Relaxed crystal structures

V2O5 (I4/m), no spin, relaxed in r2SCAN:
{"group": "I4/m", "cell": {"a": 19.817, "c": 3.477}, "sites": [["V", "8h", 0.019, 0.1313, 0], ["V", "8h", 0.1454, 0.2558, 0], ["V", "8h", 0.2786, 0.1265, 0], ["V", "8h", -0.0002, 0.4006, 0], ["O", "8h", 0.0704, 0.068, 0], ["O", "8h", 0.0758, 0.2034, 0], ["O", "8h", 0.2214, 0.0708, 0], ["O", "8h", 0.208, 0.2031, 0], ["O", "8h", 0.0593, 0.3471, 0], ["O", "8h", 0.3532, 0.0727, 0], ["O", "8h", 0.9976, 0.1415, 0.5], ["O", "8h", 0.1453, 0.285, 0.5], ["O", "8h", 0.2912, 0.1536, 0.5], ["O", "8h", 0.9921, 0.4328, 0.5]]}

V2O5 (Pnma), relaxed in r2SCAN:
{"group": "Pnma", "cell": {"a": 5.484, "b": 3.474, "c": 19.84}, "sites": [["V", "4c", 0.9201, 0.25, 0.0617], ["V", "4c", 0.5016, 0.25, 0.1876], ["O", "4c", 0.8974, 0.75, 0.0278], ["O", "4c", 0.1253, 0.25, 0.1178], ["O", "4c", 0.6442, 0.25, 0.1045], ["O", "4c", 0.7372, 0.25, 0.2365], ["O", "4c", 0.4202, 0.75, 0.182]]}

V2O5 (P212121), relaxed in r2SCAN:
{"group": "P2_12_12_1", "cell": {"a": 5.294, "b": 3.695, "c": 19.105}, "sites": [["V", "4a", 0.9488, 0.2333, 0.313], ["V", "4a", 0.4925, 0.3093, 0.4379], ["O", "4a", 0.956, 0.7353, 0.2854], ["O", "4a", 0.1629, 0.2394, 0.3729], ["O", "4a", 0.6601, 0.2377, 0.3504], ["O", "4a", 0.7413, 0.2651, 0.491], ["O", "4a", 0.4579, 0.7428, 0.4296]]}

V2O5 (C2), relaxed in r2SCAN:
{"group": "C2", "cell": {"a": 18.395, "b": 3.649, "c": 8.756, "beta": 112.71}, "sites": [["V", "4c", 0.96, 0.07, 0.7816], ["V", "4c", 0.1299, -0.0055, 0.6864], ["V", "4c", 0.2239, -0.0065, 0.1946], ["O", "2a", 0, 0.0212, 0], ["O", "4c", 0.9553, 0.5067, 0.7582], ["O", "4c", 0.0506, -0.0021, 0.7457], ["O", "4c", 0.1453, -0.0024, 0.2556], ["O", "4c", 0.0902, 0.0014, 0.488], ["O", "4c", 0.1875, -0.0044, -0.0012], ["O", "4c", 0.1599, 0.4959, 0.7293], ["O", "4c", 0.2545, 0.4954, 0.2538]]}

V2O5 (P-1), relaxed in r2SCAN:
{"group": "P-1", "cell": {"a": 9.381, "b": 3.648, "c": 8.749, "alpha": 89.58, "beta": 112.19, "gamma": 78.77}, "sites": [["V", "2i", 0.9201, 0.0984, 0.7816], ["V", "2i", 0.2598, 0.8594, 0.6859], ["V", "2i", 0.4478, 0.7853, 0.1949], ["O", "1a", 0, 0, 0], ["O", "2i", 0.9113, 0.5408, 0.7593], ["O", "2i", 0.1016, 0.9385, 0.7457], ["O", "2i", 0.2905, 0.8651, 0.2556], ["O", "2i", 0.1799, 0.9038, 0.4871], ["O", "2i", 0.3751, 0.8185, 0.999], ["O", "2i", 0.3196, 0.3317, 0.7287], ["O", "2i", 0.5091, 0.2541, 0.2543]]}

V2O5 (C2), relaxed in r2SCAN:
{"group": "C2", "cell": {"a": 21.267, "b": 3.609, "c": 15.017, "beta": 135.2}, "sites": [["V", "2a", 0, 0.07, 0], ["V", "2b", 0, 0.7751, 0.5], ["V", "4c", 0.1099, -0.0044, 0.8978], ["V", "4c", 0.2119, -0.0174, 0.3234], ["V", "4c", 0.327, -0.011, 0.2104], ["V", "4c", 0.1164, 0.0578, 0.4449], ["O", "2a", 0, 0.5118, 0], ["O", "4c", 0.0521, 0.0097, 0.9374], ["O", "4c", 0.1144, 0.0052, 0.1666], ["O", "4c", 0.2155, 0.0336, 0.0372], ["O", "4c", 0.1772, 0.0063, 0.3931], ["O", "4c", 0.2821, -0.0028, 0.262], ["O", "4c", 0.0196, 0.0518, 0.302], ["O", "4c", 0.4464, 1.0246, 0.3669], ["O", "4c", 0.0809, 0.0197, 0.5269], ["O", "4c", 0.106, 0.532, 0.8615], ["O", "4c", 0.2445, 0.5152, 0.3512], ["O", "4c", 0.3402, 0.5241, 0.1917], ["O", "4c", 0.1495, 0.5216, 0.4894]]}

V2O5 (P1), no spin, relaxed in r2SCAN:
{"group": "P1", "cell": {"a": 11.152, "b": 3.563, "c": 15.36, "alpha": 90.23, "beta": 136.09, "gamma": 80.67}, "sites": [["V", "1a", 0.0138, 0.063, 0.0013], ["V", "1a", -0.006, 0.7984, 0.5172], ["V", "1a", 0.2208, 0.8897, 0.8999], ["V", "1a", 0.7954, 0.0947, 0.1298], ["V", "1a", 0.4061, 0.803, 0.3368], ["V", "1a", 0.5729, 0.2234, 0.6863], ["V", "1a", 0.6474, 0.6606, 0.2286], ["V", "1a", 0.3647, 0.3457, 0.8185], ["V", "1a", 0.2242, 0.9355, 0.465], ["V", "1a", 0.7524, 0.1666, 0.5608], ["O", "1a", -0.0102, 0.5225, 0.0094], ["O", "1a", 0.0986, 0.9983, 0.9444], ["O", "1a", 0.8825, 0.0566, 0.0811], ["O", "1a", 0.2187, 0.9, 0.1747], ["O", "1a", 0.7661, 0.1268, 0.843], ["O", "1a", 0.419, 0.8185, 0.0455], ["O", "1a", 0.5566, 0.2531, 0.9786], ["O", "1a", 0.331, 0.8438, 0.3967], ["O", "1a", 0.6351, 0.1938, 0.6171], ["O", "1a", 0.5521, 0.7173, 0.271], ["O", "1a", 0.4358, 0.3034, 0.7582], ["O", "1a", 0.0273, 0.0238, 0.3169], ["O", "1a", 0.9452, 0.0709, 0.7067], ["O", "1a", 0.8851, 0.5767, 0.387], ["O", "1a", 0.1006, 0.4736, 0.6418], ["O", "1a", 0.1595, 0.9408, 0.5424], ["O", "1a", 0.825, 0.1026, 0.4867], ["O", "1a", 0.1939, 0.44, 0.8667], ["O", "1a", 0.7803, 0.6307, 0.154], ["O", "1a", 0.4769, 0.2735, 0.3645], ["O", "1a", 0.497, 0.7677, 0.6552], ["O", "1a", 0.6677, 0.1822, 0.2083], ["O", "1a", 0.302, 0.8804, 0.8192], ["O", "1a", 0.2908, 0.3744, 0.5013], ["O", "1a", 0.6818, 0.6782, 0.5188]]}

V2O5 (P1), relaxed in r2SCAN:
{"group": "P1", "cell": {"a": 9.384, "b": 7.277, "c": 8.727, "alpha": 90, "beta": 112.32, "gamma": 101.2}, "sites": [["V", "1a", 0.92, 0.015, 0.7816], ["V", "1a", 0.9215, 0.5088, 0.7839], ["V", "1a", 0.0817, 0.0556, 0.2225], ["V", "1a", 0.0782, 0.548, 0.2148], ["V", "1a", 0.2596, 0.0558, 0.6865], ["V", "1a", 0.2599, 0.5615, 0.6865], ["V", "1a", 0.7404, 0.9263, 0.3135], ["V", "1a", 0.7411, 0.4319, 0.3151], ["V", "1a", 0.4491, 0.106, 0.1981], ["V", "1a", 0.4466, 0.6041, 0.1932], ["V", "1a", 0.5541, 0.8825, 0.8082], ["V", "1a", 0.5514, 0.3808, 0.8024], ["O", "1a", 1.0015, 0.0386, 0.0013], ["O", "1a", -0.0008, 0.476, -0.0002], ["O", "1a", 0.8993, 0.2244, 0.7355], ["O", "1a", 0.924, 0.73, 0.7852], ["O", "1a", 0.1018, 0.2756, 0.2665], ["O", "1a", 0.0762, 0.768, 0.2147], ["O", "1a", 0.1022, 0.0242, 0.7471], ["O", "1a", 0.1007, 0.5173, 0.7451], ["O", "1a", 0.8996, 0.9738, 0.2546], ["O", "1a", 0.8988, 0.4667, 0.2549], ["O", "1a", 0.2907, 0.0641, 0.2566], ["O", "1a", 0.2896, 0.5716, 0.2547], ["O", "1a", 0.7117, 0.9191, 0.7475], ["O", "1a", 0.7092, 0.4265, 0.7432], ["O", "1a", 0.1793, 0.0224, 0.4874], ["O", "1a", 0.1808, 0.5621, 0.4881], ["O", "1a", 0.8201, 0.9335, 0.5124], ["O", "1a", 0.8209, 0.4718, 0.5136], ["O", "1a", 0.3783, 0.0937, 1.0016], ["O", "1a", 0.3728, 0.582, 0.9967], ["O", "1a", 0.6272, 0.9063, 0.0046], ["O", "1a", 0.6228, 0.3956, -0.001], ["O", "1a", 0.3177, 0.3235, 0.7177], ["O", "1a", 0.3222, 0.8255, 0.7412], ["O", "1a", 0.6828, 0.1656, 0.2827], ["O", "1a", 0.6784, 0.6636, 0.26], ["O", "1a", 0.5093, 0.3728, 0.2581], ["O", "1a", 0.5096, 0.8703, 0.2535], ["O", "1a", 0.4913, 0.1155, 0.743], ["O", "1a", 0.4909, 0.6184, 0.7474]]}
